Relaxed structures: KAlSTe

Hydrostatic pressure was applied to KAlSTe. The atoms and the lattice relaxed at each pressure.

KAlSTe (Pmm2), unstable to distortion according to a learned potential, relaxed in PBE+D4 (CP2K):
{"group": "Pmm2", "cell": {"a": 3.862, "b": 4.223, "c": 7.778}, "sites": [["Al", "1a", 0, 0, 0.9861], ["K", "1d", 0.5, 0.5, 0.5388], ["S", "1c", 0.5, 0, 0.8193], ["Te", "1b", 0, 0.5, 0.1857]]}

KAlSTe (Pmm2), at 1.5 GPa, relaxed in r2SCAN (VASP):
{"group": "Pmm2", "cell": {"a": 3.841, "b": 4.172, "c": 7.7}, "sites": [["Al", "1a", 0, 0, 0.9861], ["K", "1d", 0.5, 0.5, 0.5372], ["S", "1c", 0.5, 0, 0.8202], ["Te", "1b", 0, 0.5, 0.1864]]}

KAlSTe (Pmm2), at 1.5 GPa, relaxed in PBEsol (GPAW):
{"group": "Pmm2", "cell": {"a": 3.813, "b": 4.145, "c": 7.647}, "sites": [["Al", "1a", 0, 0, 0.9864], ["K", "1d", 0.5, 0.5, 0.5375], ["S", "1c", 0.5, 0, 0.8169], ["Te", "1b", 0, 0.5, 0.1892]]}

KAlSTe (Pmm2), at 1.5 GPa, relaxed in PBE+D4 (CP2K):
{"group": "Pmm2", "cell": {"a": 3.806, "b": 4.143, "c": 7.703}, "sites": [["Al", "1a", 0, 0, 0.986], ["K", "1d", 0.5, 0.5, 0.5379], ["S", "1c", 0.5, 0, 0.8172], ["Te", "1b", 0, 0.5, 0.1888]]}

KAlSTe (Pmm2), at 3 GPa, relaxed in r2SCAN (VASP):
{"group": "Pmm2", "cell": {"a": 3.794, "b": 4.106, "c": 7.641}, "sites": [["Al", "1a", 0, 0, 0.986], ["K", "1d", 0.5, 0.5, 0.5366], ["S", "1c", 0.5, 0, 0.8184], ["Te", "1b", 0, 0.5, 0.1889]]}

KAlSTe (Pmm2), at 3 GPa, relaxed in PBEsol (GPAW):
{"group": "Pmm2", "cell": {"a": 3.764, "b": 4.075, "c": 7.594}, "sites": [["Al", "1a", 0, 0, 0.9862], ["K", "1d", 0.5, 0.5, 0.5368], ["S", "1c", 0.5, 0, 0.815], ["Te", "1b", 0, 0.5, 0.1919]]}

KAlSTe (Pmm2), at 3 GPa, relaxed in PBE+D4 (CP2K):
{"group": "Pmm2", "cell": {"a": 3.758, "b": 4.074, "c": 7.647}, "sites": [["Al", "1a", 0, 0, 0.9858], ["K", "1d", 0.5, 0.5, 0.5372], ["S", "1c", 0.5, 0, 0.8155], ["Te", "1b", 0, 0.5, 0.1914]]}

KAlSTe (Pmm2), at 4.5 GPa, relaxed in r2SCAN (VASP):
{"group": "Pmm2", "cell": {"a": 3.752, "b": 4.047, "c": 7.595}, "sites": [["Al", "1a", 0, 0, 0.9858], ["K", "1d", 0.5, 0.5, 0.5361], ["S", "1c", 0.5, 0, 0.8168], ["Te", "1b", 0, 0.5, 0.1911]]}

KAlSTe (Pmm2), at 4.5 GPa, relaxed in PBEsol (GPAW):
{"group": "Pmm2", "cell": {"a": 3.72, "b": 4.012, "c": 7.554}, "sites": [["Al", "1a", 0, 0, 0.986], ["K", "1d", 0.5, 0.5, 0.5362], ["S", "1c", 0.5, 0, 0.8134], ["Te", "1b", 0, 0.5, 0.1942]]}

KAlSTe (Pmm2), at 4.5 GPa, relaxed in PBE+D4 (CP2K):
{"group": "Pmm2", "cell": {"a": 3.715, "b": 4.011, "c": 7.604}, "sites": [["Al", "1a", 0, 0, 0.9856], ["K", "1d", 0.5, 0.5, 0.5366], ["S", "1c", 0.5, 0, 0.8141], ["Te", "1b", 0, 0.5, 0.1936]]}
